Relaxed surfaces of KRh2O4 (Pmmn)

Miller indices refer to the conventional cell with roughly a = 6.2 Å, b = 12.5 Å, c = 5.3 Å. A slab's termination, or an adsorbate's site, needn't be the most stable one. Unless it was free, the lattice is the bulk crystal's, which may come from another functional.

A (010) slab (8 K, 32 O and 16 Rh atoms), relaxed in r2SCAN:
56
Lattice="6.1395 0 0 0 10.6298 0 0 0 27.916" pbc="T T F"
K 1.535 1.726 8.112
K 4.605 7.008 8.103
O 0.002 0.819 9.888
O 3.067 0.819 9.888
O 1.535 3.494 9.906
O 4.605 3.469 9.906
O 0.014 6.133 9.886
O 3.056 6.133 9.886
O 1.535 8.8 9.95
O 4.605 8.796 9.867
Rh 4.605 5.239 10.848
Rh 4.605 10.561 10.836
Rh 3.077 2.597 10.877
Rh 6.132 2.597 10.877
Rh 1.535 5.255 10.872
Rh 3.072 7.912 10.874
Rh 6.137 7.912 10.874
Rh 1.535 10.566 10.887
O 1.535 1.71 11.83
O 4.605 1.691 11.818
O 1.535 7.019 11.83
O 4.605 7.012 11.815
O 3.071 4.374 11.863
O 6.138 4.374 11.863
O 3.085 9.688 11.864
O 6.124 9.688 11.864
K 4.605 0.122 13.957
K 1.535 3.355 13.96
K 4.605 5.437 13.959
K 1.535 8.67 13.956
O 1.535 1.704 16.086
O 4.605 1.697 16.101
O 3.085 4.373 16.052
O 6.124 4.373 16.052
O 1.535 7.025 16.086
O 4.605 7.006 16.099
O 3.071 9.689 16.053
O 6.138 9.689 16.053
Rh 3.072 2.597 17.042
Rh 6.137 2.597 17.042
Rh 1.535 5.251 17.029
Rh 3.077 7.912 17.039
Rh 6.132 7.912 17.039
Rh 1.535 10.57 17.044
Rh 4.605 5.246 17.08
Rh 4.605 10.554 17.068
O 0.014 0.818 18.03
O 3.056 0.818 18.03
O 1.535 3.485 17.966
O 4.605 3.482 18.049
O 0.002 6.134 18.028
O 3.067 6.134 18.028
O 1.535 8.808 18.01
O 4.605 8.784 18.01
K 4.605 1.693 19.813
K 1.535 7.041 19.804

A (010) slab (4 K, 16 O and 8 Rh atoms, net moment 0.8 μB), relaxed in r2SCAN with the first 10 atoms held:
28
Lattice="5.3149 0 0 0 6.1395 0 0 0 25.8229" pbc="T T F"
K 0.199 1.535 11.865
K 3.433 4.605 11.865
O 4.434 0.017 13.958
O 1.755 1.535 14.026
O 4.434 3.052 13.958
O 1.778 4.605 13.975
Rh 0.009 4.605 14.918
Rh 2.657 0 14.954
Rh 5.305 1.535 14.99
Rh 2.657 3.07 14.954
O 3.544 1.535 7.845
O 0.895 3.078 7.857
O 3.558 4.605 7.879
O 0.895 6.131 7.857
Rh 0.007 1.535 8.729
Rh 2.669 0.003 8.757
Rh 2.669 3.067 8.757
Rh 0.017 4.605 8.767
O 1.779 1.535 9.731
O 1.788 4.605 9.75
O 4.447 0.009 9.767
O 4.447 3.061 9.767
O 3.545 4.605 15.934
O 3.554 1.535 15.983
O 0.877 3.096 16.003
O 0.877 6.114 16.003
K 1.858 1.535 17.735
K 5.092 4.605 17.852
